Relaxed structures from a DFT study of F on C's site next to a vacancy of C in SiC (P63mc); 4H polytype, on the quasi-cubic site of C and the quasi-cubic site of C

They can include metastable forms, forms that only their symmetry keeps from distorting, and reference structures, such as a clean host or a free molecule. Many lattices were held, and may come from another functional. Learned potentials proposed many of the starting structures, and made any amorphous part.

A supercell with the defect (78 C, 1 F and 80 Si atoms, charge +2, net moment 1 μB), relaxed in HSE06:
159
Lattice="-6.1558 10.6622 0 7.6948 -2.6655 -10.0772 -12.3116 -5.3311 0" pbc="T T T"
Si -0.034 -5.355 -10.063
Si 1.519 -2.679 -10.076
Si 3.068 0 -10.076
Si -4.653 2.641 -10.058
Si 1.537 2.674 -10.074
Si -3.104 5.315 -10.07
C -3.114 -5.351 -8.205
C -6.182 -5.328 -8.197
C -7.698 -2.675 -8.195
C -4.608 -2.691 -8.194
C -1.544 -2.674 -8.188
C 1.514 -2.679 -8.185
C 4.587 -2.655 -8.194
C -6.093 -0.082 -8.196
C -3.064 -0.005 -8.186
C 0.004 0.014 -8.187
C 3.063 0.004 -8.186
C -9.138 0.081 -8.22
C -4.674 2.636 -8.167
C -1.546 2.676 -8.189
C 1.552 2.722 -8.186
C -6.21 5.275 -8.171
C -3.1 5.319 -8.18
C 0.029 5.381 -8.205
F -11.088 2.842 -8.066
Si -8.469 1.893 -7.682
Si -6.166 -3.532 -7.554
Si -3.079 -3.545 -7.554
Si -7.658 -0.902 -7.57
Si -4.581 -0.923 -7.555
Si -1.53 -0.884 -7.558
Si 1.525 -0.889 -7.559
Si -3.092 1.77 -7.55
Si 0.007 1.802 -7.561
Si 3.072 1.79 -7.562
Si -1.55 4.443 -7.556
Si 1.603 4.525 -7.564
Si -3.121 7.094 -7.554
Si -4.659 -6.031 -7.485
Si -0.025 -3.578 -7.549
Si 4.585 -0.875 -7.548
Si -7.771 4.436 -7.475
Si -4.649 4.41 -7.54
Si -0.176 7.055 -7.495
Si -6.146 1.641 -7.45
C -9.14 1.835 -5.757
C -7.697 -6.215 -5.663
C -6.157 -3.554 -5.661
C -3.077 -3.56 -5.661
C -9.23 -3.545 -5.669
C -7.672 -0.889 -5.671
C -4.604 -0.904 -5.659
C -1.534 -0.888 -5.66
C 1.537 -0.885 -5.662
C -10.746 -0.849 -5.68
C -12.295 1.793 -5.677
C -3.062 1.777 -5.658
C 0.012 1.791 -5.664
C -10.777 4.461 -5.663
C -1.527 4.454 -5.668
C -6.155 7.106 -5.661
C -3.073 7.109 -5.665
C -6.097 1.753 -5.575
C -4.616 4.435 -5.648
C -7.689 4.459 -5.608
Si -10.758 -2.636 -5.067
Si -9.191 0.041 -5.086
Si 0.001 0.009 -5.056
Si 3.074 0.011 -5.054
Si -10.71 2.667 -5.091
Si -1.529 2.674 -5.052
Si -4.615 7.998 -5.053
Si -6.176 -5.317 -5.018
Si -7.693 -2.66 -5.036
Si -4.615 -2.669 -5.029
Si -1.537 -2.666 -5.046
Si -12.293 0.002 -5.042
Si -6.133 -0.019 -5.006
Si -3.077 -0.003 -5.046
Si -13.853 2.677 -5.035
Si -7.646 2.669 -5
Si -4.586 2.662 -5.004
Si -9.224 5.345 -5.005
Si -6.141 5.34 -5.02
Si -3.075 5.331 -5.038
C -9.236 -5.335 -3.165
C -10.768 -2.64 -3.177
C -12.305 0.008 -3.161
C -9.221 0.019 -3.178
C -3.092 -0.005 -3.154
C -13.841 2.662 -3.161
C -10.755 2.665 -3.19
C -1.539 2.679 -3.16
C -3.074 5.332 -3.151
C -7.705 7.991 -3.154
C -4.612 7.988 -3.165
C -7.7 -2.674 -3.139
C -4.624 -2.674 -3.139
C -6.156 -0.018 -3.124
C -0.007 0.003 -3.133
C -7.681 2.669 -3.123
C -4.606 2.668 -3.122
C -12.323 5.33 -3.134
C -9.244 5.332 -3.131
C -6.154 5.333 -3.136
Si -10.751 -4.41 -2.595
Si -1.58 0.911 -2.575
Si -6.154 8.849 -2.575
Si -7.714 -4.45 -2.501
Si -12.309 -1.766 -2.538
Si -9.227 -1.759 -2.536
Si -6.163 -1.789 -2.501
Si -3.09 -1.782 -2.523
Si -13.847 0.887 -2.526
Si -10.76 0.895 -2.538
Si -7.689 0.89 -2.513
Si -4.627 0.887 -2.511
Si -15.382 3.545 -2.546
Si -12.3 3.547 -2.532
Si -9.227 3.551 -2.516
Si -6.147 3.559 -2.502
Si -3.078 3.561 -2.514
Si -10.784 6.217 -2.5
Si -7.697 6.215 -2.513
Si -4.612 6.214 -2.52
C -10.791 -4.416 -0.681
C -15.382 3.518 -0.661
C -12.319 -1.776 -0.637
C -9.247 -1.778 -0.628
C -6.181 -1.798 -0.604
C -13.849 0.878 -0.632
C -10.771 0.889 -0.635
C -7.7 0.887 -0.617
C -4.631 0.883 -0.614
C -1.578 0.898 -0.641
C -12.307 3.543 -0.632
C -9.236 3.555 -0.622
C -6.157 3.562 -0.609
C -3.081 3.551 -0.619
C -13.913 6.186 -0.572
C -10.803 6.209 -0.606
C -7.704 6.227 -0.617
C -4.619 6.218 -0.627
C -9.251 8.88 -0.623
C -6.153 8.864 -0.643
Si -0.021 -0.002 -0.499
Si -10.789 -2.649 -0.026
Si -12.31 0.002 -0.011
Si -9.239 0.001 -0.006
Si -3.113 -0.015 -0.012
Si -13.832 2.646 -0.005
Si -16.897 2.653 -0.01
Si -10.769 2.662 -0.002
Si -7.698 2.668 0
Si -1.545 2.685 -0.016
Si -15.491 5.261 -0.018
Si -9.25 5.329 -0.001
Si -3.079 5.33 -0.006
Si -7.716 7.999 -0.017
